Relaxed structures from a DFT study of the aqueous oxidation of the Ge-H bond of Ge(SiH3)2(OH)-H (a cluster model of SiGe) by HO2⁻; 3 further explicit waters

They can include metastable forms and fragments. Learned potentials proposed many of the starting structures.

The products' complex (1 Ge, 15 H, 6 O and 2 Si atoms, charge -1, singlet), relaxed in B3LYP-D4 in a continuum of water:
24
pbc="F F F"
O 1.171 0.848 -0.552
Ge 0.35 -0.025 0.866
Si 0.054 1.757 2.458
Si 1.823 -1.838 1.467
H -1.619 -1.908 -2.39
O -0.92 -2.16 -1.769
O -1.2 -0.658 0.312
O -2.856 1.162 -0.489
O -0.714 2.631 -1.544
O 1.469 -1.109 -2.518
H 1.351 0.201 -1.275
H -0.474 1.209 3.735
H -0.917 2.754 1.935
H 1.342 2.445 2.739
H 3.178 -1.334 1.818
H 1.952 -2.785 0.327
H 1.282 -2.58 2.637
H -1.064 -1.569 -0.943
H -2.22 0.442 -0.137
H -3.226 1.581 0.302
H 0.008 2.037 -1.233
H -1.525 2.194 -1.197
H 0.606 -1.549 -2.294
H 2.149 -1.747 -2.255

An intermediate (1 Ge, 15 H, 6 O and 2 Si atoms, charge -1, singlet), relaxed in B3LYP-D4 in a continuum of water:
24
pbc="F F F"
O -1.764 -2.394 -2.312
Ge -0.629 -1.454 -1.097
Si 1.07 -0.552 -2.514
Si -2.288 0.039 -0.247
H -0.192 -2.635 -0.195
O 0.678 -0.3 0.579
O 1.812 -1.121 0.983
O 0.145 2.931 2.478
O 1.644 2.122 0.244
O -0.407 0.205 2.921
H -1.278 -3.109 -2.75
H 0.931 0.928 -2.578
H 2.434 -0.873 -2.021
H 0.951 -1.074 -3.904
H -3.354 0.243 -1.265
H -1.696 1.361 0.077
H -2.924 -0.508 0.98
H 1.458 -2.026 0.909
H 0.679 2.778 1.666
H -0.104 2.017 2.744
H 1.335 2.433 -0.62
H 1.294 1.179 0.322
H 0.201 -0.166 3.577
H 0.002 -0.022 2.025

The reactants' complex (1 Ge, 15 H, 6 O and 2 Si atoms, charge -1, singlet), relaxed in B3LYP-D4 in a continuum of water:
24
pbc="F F F"
O -0.071 -0.617 -1.434
Ge 0.515 -1.439 0.101
Si 0.539 -3.793 -0.363
Si 2.672 -0.517 0.605
H -0.517 -1.098 1.2
O -2.001 1.581 1.148
O -2.981 2.671 1.206
O 1.063 1.895 -1.708
O -2.578 0.313 -1.004
O 0.229 2.833 0.771
H -1.014 -0.315 -1.322
H 1.465 -4.072 -1.491
H 0.999 -4.547 0.832
H -0.823 -4.258 -0.735
H 3.347 -1.403 1.59
H 2.561 0.845 1.185
H 3.496 -0.461 -0.629
H -3.451 2.492 2.036
H 0.791 2.271 -0.837
H 0.687 0.984 -1.687
H -2.77 0.98 -1.68
H -2.368 0.846 -0.146
H -0.645 2.329 0.944
H 0.856 2.48 1.419
